Relaxed surfaces of BiPd2Te2 (P63/mmc)

Miller indices refer to the conventional cell with roughly a = 4.2 Å, c = 16.2 Å. A slab's termination, or an adsorbate's site, needn't be the most stable one. Unless it was free, the lattice is the bulk crystal's, which may come from another functional.

A (0001) slab with O added as an adsorbate (6 Bi, 1 O, 12 Pd and 12 Te atoms), relaxed in r2SCAN with the first 21 atoms held:
31
Lattice="0 7.3049 0 -6.3262 3.6524 0 0 0 27.7401" pbc="T T F"
Te -2.109 1.217 5.993
Te -4.217 4.87 5.993
Te 0 4.87 5.993
Pd 0 0 7.128
Pd -2.109 3.652 7.128
Pd -4.217 7.305 7.128
Bi -4.217 2.435 8.603
Bi 0 2.435 8.603
Bi -2.109 6.087 8.603
Pd 0 0 10.088
Pd -2.109 3.652 10.088
Pd -4.217 7.305 10.088
Te -2.109 1.217 11.265
Te -4.217 4.87 11.265
Te 0 4.87 11.265
Te -4.217 2.435 13.975
Te 0 2.435 13.975
Te -2.109 6.087 13.975
Pd 0 0 15.152
Pd -2.109 3.652 15.152
Pd -4.217 7.305 15.152
Bi -4.221 4.868 16.564
Bi -2.059 1.232 16.661
Bi -6.288 8.558 16.661
Pd -6.168 3.744 18.104
Pd -2.098 3.723 18.082
Pd -4.151 7.279 18.082
Te -4.125 2.405 19.251
Te -6.306 6.183 19.251
Te -2.639 5.781 19.64
O -1.009 6.723 19.75

A (0001) slab with O added as an adsorbate (6 Bi, 1 O, 12 Pd and 12 Te atoms), relaxed in r2SCAN with the first 21 atoms held:
31
Lattice="0 7.3049 0 -6.3262 3.6524 0 0 0 27.7401" pbc="T T F"
Te -2.109 1.217 5.993
Te -4.217 4.87 5.993
Te 0 4.87 5.993
Pd 0 0 7.128
Pd -2.109 3.652 7.128
Pd -4.217 7.305 7.128
Bi -4.217 2.435 8.603
Bi 0 2.435 8.603
Bi -2.109 6.087 8.603
Pd 0 0 10.088
Pd -2.109 3.652 10.088
Pd -4.217 7.305 10.088
Te -2.109 1.217 11.265
Te -4.217 4.87 11.265
Te 0 4.87 11.265
Te -4.217 2.435 13.975
Te 0 2.435 13.975
Te -2.109 6.087 13.975
Pd 0 0 15.152
Pd -2.109 3.652 15.152
Pd -4.217 7.305 15.152
Bi -4.208 4.864 16.44
Bi -6.288 8.545 16.748
Bi -2.109 8.478 16.748
Pd -2.173 3.69 18.023
Pd -6.185 3.755 18.104
Pd -4.236 7.131 18.104
Te -0.107 2.496 19.292
Te -4.204 2.886 19.589
Te -2.493 5.85 19.589
O -3.745 4.597 20.564

A (0001) slab with O added as an adsorbate (6 Bi, 1 O, 12 Pd and 12 Te atoms), relaxed in r2SCAN with the first 21 atoms held:
31
Lattice="0 7.3049 0 -6.3262 3.6524 0 0 0 27.7401" pbc="T T F"
Te -2.109 1.217 5.993
Te -4.217 4.87 5.993
Te 0 4.87 5.993
Pd 0 0 7.128
Pd -2.109 3.652 7.128
Pd -4.217 7.305 7.128
Bi -4.217 2.435 8.603
Bi 0 2.435 8.603
Bi -2.109 6.087 8.603
Pd 0 0 10.088
Pd -2.109 3.652 10.088
Pd -4.217 7.305 10.088
Te -2.109 1.217 11.265
Te -4.217 4.87 11.265
Te 0 4.87 11.265
Te -4.217 2.435 13.975
Te 0 2.435 13.975
Te -2.109 6.087 13.975
Pd 0 0 15.152
Pd -2.109 3.652 15.152
Pd -4.217 7.305 15.152
Bi -4.189 4.854 16.59
Bi 0 4.902 16.591
Bi -2.136 8.506 16.591
Pd -6.325 3.655 18.124
Pd -2.105 3.65 18.123
Pd -4.22 7.303 18.124
Te 0 2.435 19.216
Te -4.217 2.435 19.264
Te -2.108 6.087 19.264
O -0.004 2.437 21.031

A (0001) slab (6 Bi, 12 Pd and 12 Te atoms), relaxed in r2SCAN with the first 21 atoms held:
30
Lattice="0 7.3049 0 -6.3262 3.6524 0 0 0 27.7401" pbc="T T F"
Te -2.109 1.217 5.993
Te -4.217 4.87 5.993
Te 0 4.87 5.993
Pd 0 0 7.128
Pd -2.109 3.652 7.128
Pd -4.217 7.305 7.128
Bi -4.217 2.435 8.603
Bi 0 2.435 8.603
Bi -2.109 6.087 8.603
Pd 0 0 10.088
Pd -2.109 3.652 10.088
Pd -4.217 7.305 10.088
Te -2.109 1.217 11.265
Te -4.217 4.87 11.265
Te 0 4.87 11.265
Te -4.217 2.435 13.975
Te 0 2.435 13.975
Te -2.109 6.087 13.975
Pd 0 0 15.152
Pd -2.109 3.652 15.152
Pd -4.217 7.305 15.152
Bi -4.219 4.869 16.625
Bi -0.001 4.87 16.628
Bi -2.109 8.522 16.628
Pd -2.111 3.652 18.103
Pd -4.219 7.303 18.103
Pd -0.002 7.304 18.105
Te -0.002 2.434 19.245
Te -2.112 6.085 19.248
Te -4.219 9.739 19.245

A (0001) slab with OH added as an adsorbate (6 Bi, 1 H, 1 O, 12 Pd and 12 Te atoms), relaxed in r2SCAN with the first 21 atoms held:
32
Lattice="0 7.3049 0 -6.3262 3.6524 0 0 0 27.7401" pbc="T T F"
Te -2.109 1.217 5.993
Te -4.217 4.87 5.993
Te 0 4.87 5.993
Pd 0 0 7.128
Pd -2.109 3.652 7.128
Pd -4.217 7.305 7.128
Bi -4.217 2.435 8.603
Bi 0 2.435 8.603
Bi -2.109 6.087 8.603
Pd 0 0 10.088
Pd -2.109 3.652 10.088
Pd -4.217 7.305 10.088
Te -2.109 1.217 11.265
Te -4.217 4.87 11.265
Te 0 4.87 11.265
Te -4.217 2.435 13.975
Te 0 2.435 13.975
Te -2.109 6.087 13.975
Pd 0 0 15.152
Pd -2.109 3.652 15.152
Pd -4.217 7.305 15.152
Bi -4.184 4.851 16.588
Bi 0 4.912 16.592
Bi -2.142 8.504 16.588
Pd -2.123 3.657 18.129
Pd -4.202 7.309 18.129
Pd 0.001 7.293 18.136
Te -6.325 6.085 19.138
Te -2.107 6.082 19.272
Te -4.218 9.735 19.272
O -6.325 5.965 21.121
H -6.295 6.862 21.479

A (0001) slab with OH added as an adsorbate (6 Bi, 1 H, 1 O, 12 Pd and 12 Te atoms), relaxed in r2SCAN with the first 21 atoms held:
32
Lattice="0 7.3049 0 -6.3262 3.6524 0 0 0 27.7401" pbc="T T F"
Te -2.109 1.217 5.993
Te -4.217 4.87 5.993
Te 0 4.87 5.993
Pd 0 0 7.128
Pd -2.109 3.652 7.128
Pd -4.217 7.305 7.128
Bi -4.217 2.435 8.603
Bi 0 2.435 8.603
Bi -2.109 6.087 8.603
Pd 0 0 10.088
Pd -2.109 3.652 10.088
Pd -4.217 7.305 10.088
Te -2.109 1.217 11.265
Te -4.217 4.87 11.265
Te 0 4.87 11.265
Te -4.217 2.435 13.975
Te 0 2.435 13.975
Te -2.109 6.087 13.975
Pd 0 0 15.152
Pd -2.109 3.652 15.152
Pd -4.217 7.305 15.152
Bi -4.217 4.867 16.545
Bi -2.083 1.235 16.678
Bi -0.026 4.887 16.678
Pd -4.217 7.277 18.025
Pd -6.286 3.655 18.133
Pd -2.149 3.655 18.133
Te -6.234 6.032 19.348
Te -2.201 6.032 19.348
Te -4.217 9.658 19.272
O -4.217 5.718 20.523
H -4.217 4.942 21.107
